Relaxed surfaces of Ca3ZrTi2N6 (Pmmn)

Miller indices refer to the conventional cell with roughly a = 11.4 Å, b = 3.8 Å, c = 7.5 Å. A slab's termination, or an adsorbate's site, needn't be the most stable one. Unless it was free, the lattice is the bulk crystal's, which may come from another functional.

A (301) slab with C added as an adsorbate (1 C, 36 Ca, 72 N, 24 Ti and 12 Zr atoms, net moment 0.4 μB), relaxed in RPBE with the first 96 atoms held:
145
Lattice="7.7981 0 0 0 26.2334 0 0 0 24.7501" pbc="T T F"
N 0.975 10.479 6.64
N 4.874 10.479 6.64
N 0.975 18.648 6.557
N 4.874 18.648 6.557
N 0.975 1.65 6.697
N 4.874 1.65 6.697
Ca 0.975 22.129 6.72
Ca 4.874 22.129 6.72
Ca 0.975 4.371 6.788
Ca 4.874 4.371 6.788
Ca 0.975 13.255 6.766
Ca 4.874 13.255 6.766
Zr 2.924 19.26 6.995
Zr 6.823 19.26 6.995
Ti 2.924 10.744 7.135
Ti 6.823 10.744 7.135
Ti 2.924 1.871 7.188
Ti 6.823 1.871 7.188
N 0.975 6.534 7.71
N 4.874 6.534 7.71
N 0.975 24.191 7.667
N 4.874 24.191 7.667
N 0.975 15.39 7.811
N 4.874 15.39 7.811
N 2.924 21.232 7.761
N 6.823 21.232 7.761
N 2.924 12.477 7.897
N 6.823 12.477 7.897
N 2.924 3.613 8.001
N 6.823 3.613 8.001
Zr 0.975 8.488 8.058
Zr 4.874 8.488 8.058
Ti 0.975 25.951 8.079
Ti 4.874 25.951 8.079
Ti 0.975 17.176 8.168
Ti 4.874 17.176 8.168
N 2.924 0.355 8.359
N 6.823 0.355 8.359
N 2.924 9.344 8.47
N 6.823 9.344 8.47
N 2.924 17.874 8.498
N 6.823 17.874 8.498
Ca 2.924 5.854 9.063
Ca 6.823 5.854 9.063
Ca 2.924 14.617 9.06
Ca 6.823 14.617 9.06
Ca 2.924 23.46 9.055
Ca 6.823 23.46 9.055
Ca 0.975 11.619 9.81
Ca 4.874 11.619 9.81
Ca 0.975 20.418 9.846
Ca 4.874 20.418 9.846
Ca 0.975 3.034 9.868
Ca 4.874 3.034 9.868
N 0.975 25.734 10.15
N 4.874 25.734 10.15
N 0.975 8.425 10.252
N 4.874 8.425 10.252
N 0.975 17.314 10.273
N 4.874 17.314 10.273
Zr 2.924 0.275 10.54
Zr 6.823 0.275 10.54
Ti 2.924 17.867 10.548
Ti 6.823 17.867 10.548
Ti 2.924 9.031 10.567
Ti 6.823 9.031 10.567
N 0.975 13.795 10.937
N 4.874 13.795 10.937
N 0.975 5.222 10.962
N 4.874 5.222 10.962
N 0.975 22.601 10.972
N 4.874 22.601 10.972
N 2.924 2.159 11.313
N 6.823 2.159 11.313
N 2.924 10.732 11.288
N 6.823 10.732 11.288
N 2.924 19.586 11.278
N 6.823 19.586 11.278
Ti 0.975 6.922 11.683
Ti 4.874 6.922 11.683
Zr 0.975 15.678 11.71
Zr 4.874 15.678 11.71
Ti 0.975 24.32 11.702
Ti 4.874 24.32 11.702
N 2.924 7.528 11.998
N 6.823 7.528 11.998
N 2.924 24.873 11.977
N 6.823 24.873 11.977
N 2.924 16.453 12.1
N 6.823 16.453 12.1
Ca 2.924 4.334 12.44
Ca 6.823 4.334 12.44
Ca 2.924 12.919 12.382
Ca 6.823 12.919 12.382
Ca 2.924 21.768 12.404
Ca 6.823 21.768 12.404
Ca 4.875 18.838 12.887
Ca 0.976 18.876 12.873
Ca 4.874 1.407 13.133
Ca 4.875 10.073 13.14
Ca 0.975 1.37 13.159
Ca 0.976 10.063 13.182
N 0.975 6.592 13.788
N 4.874 6.583 13.783
N 0.975 15.335 13.8
N 4.874 15.665 13.934
N 4.874 24.231 13.879
N 0.976 24.364 13.893
N 0.977 20.955 14.046
Ti 2.939 25.045 13.962
Ti 6.809 25.044 13.963
Zr 2.929 7.438 14.179
Zr 6.819 7.438 14.179
N 4.874 12.353 14.242
Ti 2.836 16.014 14.207
Ti 6.912 16.015 14.206
N 4.875 20.7 14.249
N 0.975 3.461 14.348
N 4.874 3.47 14.342
N 2.949 0.567 14.374
N 6.799 0.566 14.374
N 0.975 12.24 14.356
N 2.943 9.394 14.528
N 6.805 9.394 14.528
N 2.173 17.717 14.942
N 7.573 17.718 14.941
Ti 0.975 5.199 15.122
Ti 4.874 5.2 15.124
Ti 0.975 13.971 15.11
Ti 4.874 14.078 15.06
Zr 4.875 22.571 15.23
Zr 0.976 22.69 15.193
C 0.975 18.179 15.407
Ca 2.929 2.71 15.469
Ca 6.82 2.711 15.469
Ca 2.963 11.468 15.495
Ca 6.786 11.468 15.495
N 2.915 14.373 15.499
N 6.834 14.372 15.5
Ca 2.769 20.08 15.548
Ca 6.982 20.081 15.549
N 2.924 5.439 15.617
N 6.824 5.439 15.617
N 2.916 22.494 15.934
N 6.834 22.497 15.932

A (301) slab with C added as an adsorbate (1 C, 36 Ca, 72 N, 24 Ti and 12 Zr atoms), relaxed in RPBE with the first 96 atoms held:
145
Lattice="7.7981 0 0 0 26.2334 0 0 0 24.7501" pbc="T T F"
N 0.975 10.479 6.64
N 4.874 10.479 6.64
N 0.975 18.648 6.557
N 4.874 18.648 6.557
N 0.975 1.65 6.697
N 4.874 1.65 6.697
Ca 0.975 22.129 6.72
Ca 4.874 22.129 6.72
Ca 0.975 4.371 6.788
Ca 4.874 4.371 6.788
Ca 0.975 13.255 6.766
Ca 4.874 13.255 6.766
Zr 2.924 19.26 6.995
Zr 6.823 19.26 6.995
Ti 2.924 10.744 7.135
Ti 6.823 10.744 7.135
Ti 2.924 1.871 7.188
Ti 6.823 1.871 7.188
N 0.975 6.534 7.71
N 4.874 6.534 7.71
N 0.975 24.191 7.667
N 4.874 24.191 7.667
N 0.975 15.39 7.811
N 4.874 15.39 7.811
N 2.924 21.232 7.761
N 6.823 21.232 7.761
N 2.924 12.477 7.897
N 6.823 12.477 7.897
N 2.924 3.613 8.001
N 6.823 3.613 8.001
Zr 0.975 8.488 8.058
Zr 4.874 8.488 8.058
Ti 0.975 25.951 8.079
Ti 4.874 25.951 8.079
Ti 0.975 17.176 8.168
Ti 4.874 17.176 8.168
N 2.924 0.355 8.359
N 6.823 0.355 8.359
N 2.924 9.344 8.47
N 6.823 9.344 8.47
N 2.924 17.874 8.498
N 6.823 17.874 8.498
Ca 2.924 5.854 9.063
Ca 6.823 5.854 9.063
Ca 2.924 14.617 9.06
Ca 6.823 14.617 9.06
Ca 2.924 23.46 9.055
Ca 6.823 23.46 9.055
Ca 0.975 11.619 9.81
Ca 4.874 11.619 9.81
Ca 0.975 20.418 9.846
Ca 4.874 20.418 9.846
Ca 0.975 3.034 9.868
Ca 4.874 3.034 9.868
N 0.975 25.734 10.15
N 4.874 25.734 10.15
N 0.975 8.425 10.252
N 4.874 8.425 10.252
N 0.975 17.314 10.273
N 4.874 17.314 10.273
Zr 2.924 0.275 10.54
Zr 6.823 0.275 10.54
Ti 2.924 17.867 10.548
Ti 6.823 17.867 10.548
Ti 2.924 9.031 10.567
Ti 6.823 9.031 10.567
N 0.975 13.795 10.937
N 4.874 13.795 10.937
N 0.975 5.222 10.962
N 4.874 5.222 10.962
N 0.975 22.601 10.972
N 4.874 22.601 10.972
N 2.924 2.159 11.313
N 6.823 2.159 11.313
N 2.924 10.732 11.288
N 6.823 10.732 11.288
N 2.924 19.586 11.278
N 6.823 19.586 11.278
Ti 0.975 6.922 11.683
Ti 4.874 6.922 11.683
Zr 0.975 15.678 11.71
Zr 4.874 15.678 11.71
Ti 0.975 24.32 11.702
Ti 4.874 24.32 11.702
N 2.924 7.528 11.998
N 6.823 7.528 11.998
N 2.924 24.873 11.977
N 6.823 24.873 11.977
N 2.924 16.453 12.1
N 6.823 16.453 12.1
Ca 2.924 4.334 12.44
Ca 6.823 4.334 12.44
Ca 2.924 12.919 12.382
Ca 6.823 12.919 12.382
Ca 2.924 21.768 12.404
Ca 6.823 21.768 12.404
Ca 0.974 1.329 13.189
Ca 4.874 1.329 13.189
Ca 0.987 10.098 13.191
Ca 4.861 10.099 13.191
Ca 0.972 18.735 13.162
Ca 4.876 18.735 13.162
N 0.969 6.584 13.773
N 4.88 6.584 13.773
N 0.975 24.312 13.752
N 4.873 24.312 13.752
N 0.954 15.496 13.877
N 4.894 15.496 13.877
Ti 6.823 16.215 14.112
Ti 2.924 25.005 14.08
Ti 6.823 25.008 14.083
Zr 2.924 7.426 14.184
Zr 6.823 7.451 14.188
Ti 2.924 16.261 14.218
N 1.016 12.349 14.326
N 4.832 12.348 14.327
N 2.924 0.557 14.439
N 6.823 0.561 14.439
N 0.971 3.463 14.364
N 4.877 3.463 14.364
N 2.925 9.371 14.53
N 6.824 9.411 14.534
N 6.823 17.976 14.543
N 0.967 20.954 14.481
N 4.88 20.954 14.482
N 2.924 18.014 14.586
Ti 0.97 5.195 15.121
Ti 4.878 5.195 15.121
Ti 0.898 14.037 15.203
Ti 4.95 14.037 15.203
Zr 0.969 22.923 15.254
Zr 4.879 22.924 15.254
Ca 2.924 2.683 15.486
Ca 6.823 2.676 15.491
Ca 6.823 11.514 15.514
Ca 6.823 20.026 15.509
Ca 2.924 20.08 15.518
N 2.924 5.467 15.607
N 6.823 5.476 15.616
Ca 2.924 11.407 15.599
N 6.823 14.219 15.634
N 2.924 23.521 15.693
N 6.823 23.549 15.695
N 2.924 14.878 15.803
C 2.924 13.762 16.391

A (301) slab (36 Ca, 72 N, 24 Ti and 12 Zr atoms), relaxed in RPBE with the first 96 atoms held:
144
Lattice="7.7981 0 0 0 26.2334 0 0 0 24.7501" pbc="T T F"
N 0.975 10.479 6.64
N 4.874 10.479 6.64
N 0.975 18.648 6.557
N 4.874 18.648 6.557
N 0.975 1.65 6.697
N 4.874 1.65 6.697
Ca 0.975 22.129 6.72
Ca 4.874 22.129 6.72
Ca 0.975 4.371 6.788
Ca 4.874 4.371 6.788
Ca 0.975 13.255 6.766
Ca 4.874 13.255 6.766
Zr 2.924 19.26 6.995
Zr 6.823 19.26 6.995
Ti 2.924 10.744 7.135
Ti 6.823 10.744 7.135
Ti 2.924 1.871 7.188
Ti 6.823 1.871 7.188
N 0.975 6.534 7.71
N 4.874 6.534 7.71
N 0.975 24.191 7.667
N 4.874 24.191 7.667
N 0.975 15.39 7.811
N 4.874 15.39 7.811
N 2.924 21.232 7.761
N 6.823 21.232 7.761
N 2.924 12.477 7.897
N 6.823 12.477 7.897
N 2.924 3.613 8.001
N 6.823 3.613 8.001
Zr 0.975 8.488 8.058
Zr 4.874 8.488 8.058
Ti 0.975 25.951 8.079
Ti 4.874 25.951 8.079
Ti 0.975 17.176 8.168
Ti 4.874 17.176 8.168
N 2.924 0.355 8.359
N 6.823 0.355 8.359
N 2.924 9.344 8.47
N 6.823 9.344 8.47
N 2.924 17.874 8.498
N 6.823 17.874 8.498
Ca 2.924 5.854 9.063
Ca 6.823 5.854 9.063
Ca 2.924 14.617 9.06
Ca 6.823 14.617 9.06
Ca 2.924 23.46 9.055
Ca 6.823 23.46 9.055
Ca 0.975 11.619 9.81
Ca 4.874 11.619 9.81
Ca 0.975 20.418 9.846
Ca 4.874 20.418 9.846
Ca 0.975 3.034 9.868
Ca 4.874 3.034 9.868
N 0.975 25.734 10.15
N 4.874 25.734 10.15
N 0.975 8.425 10.252
N 4.874 8.425 10.252
N 0.975 17.314 10.273
N 4.874 17.314 10.273
Zr 2.924 0.275 10.54
Zr 6.823 0.275 10.54
Ti 2.924 17.867 10.548
Ti 6.823 17.867 10.548
Ti 2.924 9.031 10.567
Ti 6.823 9.031 10.567
N 0.975 13.795 10.937
N 4.874 13.795 10.937
N 0.975 5.222 10.962
N 4.874 5.222 10.962
N 0.975 22.601 10.972
N 4.874 22.601 10.972
N 2.924 2.159 11.313
N 6.823 2.159 11.313
N 2.924 10.732 11.288
N 6.823 10.732 11.288
N 2.924 19.586 11.278
N 6.823 19.586 11.278
Ti 0.975 6.922 11.683
Ti 4.874 6.922 11.683
Zr 0.975 15.678 11.71
Zr 4.874 15.678 11.71
Ti 0.975 24.32 11.702
Ti 4.874 24.32 11.702
N 2.924 7.528 11.998
N 6.823 7.528 11.998
N 2.924 24.873 11.977
N 6.823 24.873 11.977
N 2.924 16.453 12.1
N 6.823 16.453 12.1
Ca 2.924 4.334 12.44
Ca 6.823 4.334 12.44
Ca 2.924 12.919 12.382
Ca 6.823 12.919 12.382
Ca 2.924 21.768 12.404
Ca 6.823 21.768 12.404
Ca 0.975 1.335 13.191
Ca 4.874 1.335 13.191
Ca 0.975 10.098 13.188
Ca 4.874 10.099 13.188
Ca 0.975 18.727 13.197
Ca 4.874 18.727 13.197
N 0.975 6.608 13.779
N 4.874 6.608 13.779
N 0.975 24.313 13.752
N 4.874 24.313 13.752
N 0.975 15.599 13.892
N 4.874 15.599 13.891
Ti 2.924 25.011 14.083
Ti 6.823 25.011 14.082
Zr 2.924 7.464 14.193
Zr 6.823 7.465 14.193
N 0.975 12.34 14.248
N 4.874 12.34 14.248
Ti 2.924 16.236 14.172
Ti 6.823 16.236 14.172
N 2.924 0.563 14.44
N 6.823 0.563 14.439
N 0.975 3.476 14.354
N 4.874 3.476 14.354
N 2.924 9.418 14.541
N 6.823 9.418 14.542
N 0.975 20.954 14.491
N 4.874 20.954 14.491
N 2.924 17.996 14.583
N 6.824 17.996 14.584
Ti 0.975 5.209 15.116
Ti 4.874 5.209 15.116
Ti 0.975 14.082 15.061
Ti 4.874 14.082 15.061
Zr 0.975 22.927 15.255
Zr 4.874 22.927 15.255
Ca 2.924 2.697 15.484
Ca 6.823 2.697 15.484
Ca 2.924 11.583 15.462
Ca 6.823 11.583 15.462
Ca 2.924 20.057 15.532
Ca 6.824 20.057 15.531
N 2.924 5.477 15.611
N 6.823 5.476 15.611
N 2.924 14.302 15.554
N 6.823 14.302 15.552
N 2.924 23.54 15.695
N 6.823 23.54 15.695
